Relaxed structures: YRu2GeC

The amount of La in YRu2GeC was varied, by putting it in place of one Y atom in cells of 30 and 20 atoms. In each cell the atoms and the lattice relaxed.

YRu2GeC (Cmcm), relaxed in SOGGA (VASP):
{"group": "Cmcm", "cell": {"a": 3.824, "b": 10.993, "c": 7.199}, "sites": [["C", "4a", 0, 0, 0], ["Ge", "4c", 0, 0.2661, 0.25], ["Ru", "8f", 0, 0.1628, 0.5581], ["Y", "4c", 0, 0.4538, 0.75]]}

La substituting for Y in YRu2GeC (Cmcm), 16.7% La, relaxed in r2SCAN (our DFT code):
30
Lattice="5.8501 5.5485 0.0008 5.8501 -5.5485 0.0008 3.8991 0 -7.2674" pbc="T T T"
Ru 9.741 -3.737 -6.875
Ru 7.81 1.799 -6.858
Ru 11.7 1.781 -6.847
Ge 7.811 -2.985 -5.451
La 5.849 -0.544 -5.45
Y 13.638 -0.512 -5.453
Ge 5.849 2.589 -5.45
Y 9.761 -0.512 -5.446
Ge 9.738 2.564 -5.449
Ru 11.699 1.781 -4.052
Ru 9.739 -3.749 -4.042
Ru 7.808 1.812 -4.024
C 3.842 0.007 -3.602
C 7.855 0.016 -3.597
C 11.7 -0.009 -3.626
Ru 3.855 -1.795 -3.202
Ru 7.839 -1.789 -3.207
Ru 5.855 3.743 -3.22
Ge 5.86 -2.573 -1.86
Ge 9.75 -2.59 -1.816
Y 1.937 0.518 -1.82
Y 5.863 0.518 -1.813
Y 9.75 0.52 -1.816
Ge 7.789 2.975 -1.772
Ru 3.944 -1.795 -0.431
Ru 7.795 -1.806 -0.412
Ru 5.811 3.759 -0.426
C 3.958 0.007 -0.031
C 7.8 -0.009 -0.006
C 11.645 0.016 -0.035

La substituting for Y in YRu2GeC (Cmcm), 16.7% La, relaxed in PBEsol (our DFT code):
30
Lattice="5.7992 5.5185 0.0011 5.7992 -5.5185 0.0011 3.8648 0 -7.227" pbc="T T T"
Ru 9.657 -3.71 -6.828
Ru 7.74 1.796 -6.812
Ru 11.598 1.78 -6.803
Ge 7.74 -2.961 -5.42
La 5.798 -0.54 -5.42
Y 9.675 -0.51 -5.415
Y 13.52 -0.51 -5.422
Ge 5.798 2.579 -5.42
Ge 9.655 2.558 -5.418
Ru 9.656 -3.723 -4.026
Ru 7.739 1.808 -4.01
Ru 11.597 1.78 -4.034
C 3.811 0.007 -3.582
C 7.784 0.016 -3.578
C 11.598 -0.009 -3.606
Ru 3.824 -1.792 -3.18
Ru 7.768 -1.786 -3.185
Ru 5.804 3.716 -3.195
Ge 5.809 -2.566 -1.847
Ge 9.665 -2.583 -1.805
Y 1.92 0.516 -1.809
Y 5.811 0.516 -1.803
Y 9.665 0.517 -1.805
Ge 7.722 2.953 -1.764
Ru 3.907 -1.792 -0.432
Ru 7.727 -1.802 -0.416
Ru 5.763 3.732 -0.427
C 3.92 0.007 -0.031
C 7.732 -0.009 -0.005
C 11.547 0.016 -0.033

La substituting for Y in YRu2GeC (Cmcm), 16.7% La, relaxed in SOGGA (VASP):
30
Lattice="5.7876 5.4992 0.001 5.7876 -5.4992 0.001 3.8572 0 -7.2064" pbc="T T T"
Ru 9.638 -3.693 -6.806
Ru 7.725 1.794 -6.79
Ru 11.574 1.779 -6.782
Ge 7.724 -2.948 -5.406
La 5.787 -0.539 -5.404
Y 9.656 -0.511 -5.4
Y 13.493 -0.511 -5.406
Ge 5.787 2.57 -5.404
Ge 9.637 2.551 -5.402
Ru 9.636 -3.705 -4.018
Ru 7.723 1.806 -4.002
Ru 11.574 1.779 -4.025
C 3.804 0.006 -3.572
C 7.768 0.015 -3.568
C 11.575 -0.009 -3.595
Ru 3.819 -1.791 -3.169
Ru 7.751 -1.785 -3.174
Ru 5.791 3.698 -3.184
Ge 5.797 -2.558 -1.84
Ge 9.646 -2.576 -1.8
Y 1.917 0.516 -1.803
Y 5.799 0.516 -1.799
Y 9.646 0.518 -1.8
Ge 7.706 2.941 -1.761
Ru 3.897 -1.791 -0.433
Ru 7.712 -1.801 -0.418
Ru 5.752 3.714 -0.427
C 3.913 0.006 -0.03
C 7.716 -0.009 -0.005
C 11.523 0.015 -0.032

La substituting for Y in YRu2GeC (Cmcm), 16.7% La, relaxed in HSE06 (our DFT code):
30
Lattice="5.8305 5.5109 0.0005 5.8305 -5.5109 0.0005 3.8864 0 -7.2523" pbc="T T T"
Ru 9.708 -3.717 -6.862
Ru 7.785 1.784 -6.846
Ru 11.659 1.764 -6.835
Ge 7.782 -2.963 -5.441
La 5.83 -0.545 -5.439
Y 9.728 -0.514 -5.436
Y 13.593 -0.514 -5.441
Ge 9.708 2.547 -5.436
Ge 5.83 2.57 -5.439
Ru 9.706 -3.727 -4.032
Ru 7.782 1.794 -4.016
Ru 11.662 1.764 -4.042
C 3.833 0.007 -3.598
C 7.824 0.015 -3.592
C 11.662 -0.009 -3.617
Ru 3.843 -1.776 -3.196
Ru 7.811 -1.773 -3.202
Ru 5.836 3.721 -3.214
Ge 5.84 -2.557 -1.855
Ge 9.717 -2.57 -1.812
Y 1.931 0.518 -1.815
Y 5.843 0.518 -1.811
Y 9.717 0.523 -1.812
Ge 7.764 2.954 -1.77
Ru 3.931 -1.776 -0.429
Ru 7.768 -1.79 -0.411
Ru 5.793 3.738 -0.423
C 3.941 0.007 -0.027
C 7.773 -0.009 -0.008
C 11.611 0.015 -0.033

La substituting for Y in YRu2GeC (Cmcm), 25% La, relaxed in r2SCAN (our DFT code):
20
Lattice="-1.9561 5.5554 0 7.8239 -0.0002 0 -3.9119 0.0001 -7.2767" pbc="T T T"
Ru -3.928 1.792 -6.862
Ru 0.015 1.805 -6.885
Ge -1.936 2.569 -5.458
Ge 1.936 2.569 -5.458
La -3.911 4.999 -5.458
Y -0.003 5.052 -5.458
Ru 3.896 1.792 -4.053
Ru 0.015 1.805 -4.031
C 0.059 0.009 -3.603
C 3.851 0.005 -3.602
Ru -1.899 3.756 -3.213
Ru 1.901 3.757 -3.208
Ge 3.912 2.98 -1.879
Y 1.957 0.523 -1.807
Y 5.869 0.523 -1.832
Ge 0 2.98 -1.76
Ru 2.013 3.756 -0.425
Ru 5.813 3.757 -0.431
C 3.971 0.008 -0.036
C 7.763 0.005 -0.036

La substituting for Y in YRu2GeC (Cmcm), 25% La, relaxed in PBEsol (our DFT code):
20
Lattice="-1.9412 5.5211 0 7.7647 -0.0001 0 -3.8823 0 -7.2311" pbc="T T T"
Ru -3.897 1.791 -6.813
Ru 0.013 1.801 -6.834
Ge -1.923 2.555 -5.423
Ge 1.923 2.559 -5.423
La -3.881 4.968 -5.423
Y -0.003 5.017 -5.423
Ru 0.013 1.801 -4.013
Ru 3.868 1.791 -4.034
C 0.057 0.007 -3.581
C 3.824 0.005 -3.58
Ru -1.886 3.724 -3.189
Ru 1.887 3.727 -3.183
Ge 3.883 2.957 -1.865
Y 1.943 0.523 -1.796
Y 5.825 0.523 -1.82
Ge 0 2.957 -1.751
Ru 1.997 3.724 -0.426
Ru 5.77 3.727 -0.432
C 3.939 0.007 -0.035
C 7.706 0.005 -0.036

La substituting for Y in YRu2GeC (Cmcm), 25% La, relaxed in SOGGA (VASP):
20
Lattice="-1.9356 5.5031 0 7.7414 -0.0003 0 -3.8707 0.0002 -7.2133" pbc="T T T"
Ru -3.885 1.79 -6.793
Ru 0.013 1.799 -6.813
Ge -1.918 2.549 -5.41
Ge 1.918 2.554 -5.41
La -3.87 4.953 -5.41
Y -0.003 4.998 -5.41
Ru 0.013 1.799 -4.006
Ru 3.857 1.789 -4.027
C 0.056 0.007 -3.572
C 3.814 0.006 -3.572
Ru -1.881 3.707 -3.18
Ru 1.883 3.71 -3.174
Ge 3.871 2.945 -1.859
Y 1.937 0.522 -1.79
Y 5.807 0.522 -1.816
Ge 0 2.945 -1.748
Ru 1.989 3.707 -0.427
Ru 5.753 3.71 -0.433
C 3.926 0.007 -0.034
C 7.684 0.005 -0.035

La substituting for Y in YRu2GeC (Cmcm), 25% La, relaxed in HSE06 (our DFT code):
20
Lattice="-1.9495 5.518 0 7.7962 -0.0006 0 -3.8981 0.0003 -7.2613" pbc="T T T"
Ru 0.014 1.787 -6.871
Ru -3.913 1.776 -6.85
Ge -1.93 2.553 -5.446
Ge 1.93 2.552 -5.446
La -3.898 4.962 -5.446
Y -0.004 5.015 -5.446
Ru 0.014 1.787 -4.021
Ru 3.883 1.776 -4.042
C 0.055 0.008 -3.599
C 3.842 0.005 -3.595
Ru -1.889 3.735 -3.207
Ru 1.89 3.737 -3.203
Ge 3.898 2.958 -1.877
Y 1.951 0.522 -1.802
Y 5.849 0.522 -1.828
Ge 0 2.958 -1.754
Ru 2.009 3.735 -0.424
Ru 5.788 3.737 -0.428
C 3.953 0.007 -0.032
C 7.74 0.005 -0.036
